Relaxed crystal structures

SrTc2As2 (I4/mmm), relaxed in r2SCAN:
{"group": "I4/mmm", "cell": {"a": 4.043, "c": 12.601}, "sites": [["Sr", "2a", 0, 0, 0], ["Tc", "4d", 0, 0.5, 0.25], ["As", "4e", 0, 0, 0.3642]]}

LaRu2As2 (I4/mmm), relaxed in BEEF-vdW:
{"group": "I4/mmm", "cell": {"a": 4.217, "c": 10.895}, "sites": [["La", "2a", 0, 0, 0], ["Ru", "4d", 0, 0.5, 0.25], ["As", "4e", 0, 0, 0.3645]]}

SrNi2As2 (I4/mmm), relaxed in BEEF-vdW:
{"group": "I4/mmm", "cell": {"a": 4.184, "c": 10.612}, "sites": [["Sr", "2a", 0, 0, 0], ["Ni", "4d", 0, 0.5, 0.25], ["As", "4e", 0, 0, 0.3591]]}

AcNi2As2 (I4/mmm), relaxed in BEEF-vdW:
{"group": "I4/mmm", "cell": {"a": 4.22, "c": 10.675}, "sites": [["Ac", "2a", 0, 0, 0], ["Ni", "4d", 0, 0.5, 0.25], ["As", "4e", 0, 0, 0.3583]]}

BaPd2As2 (I4/mmm), relaxed in BEEF-vdW:
{"group": "I4/mmm", "cell": {"a": 4.565, "c": 10.575}, "sites": [["Ba", "2a", 0, 0, 0], ["Pd", "4d", 0, 0.5, 0.25], ["As", "4e", 0, 0, 0.3718]]}

NaNi2As2 (I4/mmm), relaxed in BEEF-vdW:
{"group": "I4/mmm", "cell": {"a": 4.081, "c": 10.274}, "sites": [["Na", "2a", 0, 0, 0], ["Ni", "4d", 0, 0.5, 0.25], ["As", "4e", 0, 0, 0.3675]]}
